Relaxed surfaces of P9Al7Zn2Na2 (R3m)

Miller indices refer to the conventional cell with roughly a = 3.9 Å, c = 90.5 Å. A slab's termination, or an adsorbate's site, needn't be the most stable one. Unless it was free, the lattice is the bulk crystal's, which may come from another functional.

A (11-23) slab (42 Al, 12 Na, 54 P and 12 Zn atoms), relaxed in r2SCAN+rVV10 with the first 44 atoms held:
120
Lattice="6.763 0 0 -1.1272 30.2569 0 0 0 26.3687" pbc="T T F"
P 3.381 25.76 11.165
Zn 5.636 25.774 11.166
Na 1.127 27.95 11.306
P 5.636 29.745 11.423
Al 4.509 0.314 11.476
P 4.509 2.692 11.63
Al 2.254 3.434 11.678
P 2.254 5.818 11.832
Al 0 6.603 11.883
P 0 9.004 12.038
Zn 2.254 9.017 12.039
Na 4.509 11.193 12.179
P 2.254 12.989 12.296
Al 0 13.815 12.349
P 0 16.193 12.503
Al 4.509 16.936 12.551
P 4.509 19.321 12.705
Al 2.254 20.065 12.753
P 2.254 22.449 12.907
Al 0 23.233 12.958
P 0 25.634 13.113
Zn 2.254 25.648 13.114
Na 4.509 27.824 13.255
Al 1.127 0.188 13.424
P 2.254 29.619 13.371
P 1.127 2.566 13.578
Al 5.636 3.308 13.626
P 5.636 5.692 13.78
Al 3.381 6.477 13.831
P 3.381 8.878 13.986
Zn 5.636 8.891 13.987
Na 1.127 11.067 14.128
P 5.636 12.863 14.244
Al 3.381 13.689 14.297
P 3.381 16.067 14.451
Al 1.127 16.81 14.499
P 1.127 19.195 14.653
Al 5.636 19.939 14.701
P 5.636 22.323 14.855
Al 3.381 23.107 14.906
P 3.381 25.508 15.061
Zn 5.636 25.522 15.062
Na 1.127 27.698 15.203
P 5.636 29.493 15.319
Na 0.817 28.197 7.452
P 5.606 30.044 7.515
P 4.609 3.073 7.611
P 2.287 6.183 7.838
P -0.207 9.075 7.754
Al 4.813 0.808 8.115
Na 4.488 11.496 8.143
Al 2.581 3.895 8.291
Al 0.117 6.859 8.291
Zn 1.968 8.9 8.316
P 2.287 13.255 8.385
P 0.102 16.557 8.495
P 4.623 19.654 8.676
P 2.28 22.803 8.911
P -0.218 25.705 8.938
Al 0.371 14.291 8.996
Al 4.819 17.367 9.158
Al 2.6 20.499 9.343
Na 4.504 28.088 9.261
Al 0.105 23.47 9.383
Zn 1.971 25.435 9.443
Al 1.059 0.429 9.471
P 2.199 29.855 9.455
P 1.096 2.819 9.704
Al 5.597 3.553 9.697
P 5.553 5.915 9.935
Al 3.323 6.758 9.924
Zn 5.746 9.07 9.947
P 3.421 9.168 10.028
Na 1.164 11.328 10.126
P 5.62 13.103 10.344
Al 3.347 13.906 10.344
P 3.351 16.298 10.591
Al 1.104 17.069 10.56
P 1.101 19.455 10.772
Al 5.592 20.16 10.763
P 5.549 22.52 11.015
Al 3.325 23.357 11.008
Al 4.477 0.017 15.419
P 4.472 2.424 15.491
Al 2.235 3.249 15.617
Na 4.305 10.983 15.626
P 2.24 5.652 15.748
Al -0.051 6.439 15.883
P -0.055 8.846 16.049
Zn 2.262 8.795 16.061
P 2.216 12.67 16.188
Al -0.041 13.394 16.279
P -0.007 15.808 16.389
Al 4.523 16.622 16.483
P 4.515 19.009 16.576
Al 2.257 19.766 16.686
P 2.22 22.134 16.75
Al 1.526 0.253 16.791
Al -0.005 22.992 16.882
Al 5.958 3.335 17.03
P 0.1 25.388 17.015
Zn 2.404 25.615 17.216
P 2.266 29.293 17.249
Al 3.755 6.519 17.368
Na 4.655 27.93 17.539
P 1.242 2.418 17.583
Zn 5.264 9.749 17.72
Al 3.73 13.572 17.693
P 5.767 5.503 17.827
Al 1.498 16.709 17.914
P 5.58 12.202 18.04
P 3.296 8.643 18.146
Al -0.741 19.884 18.12
Na 1.406 10.794 18.318
Al 3.612 22.933 18.44
P 3.549 15.766 18.465
Zn 5.385 25.048 18.648
P 1.283 18.911 18.653
P 5.736 22.079 18.836
P 3.261 25.04 19.299
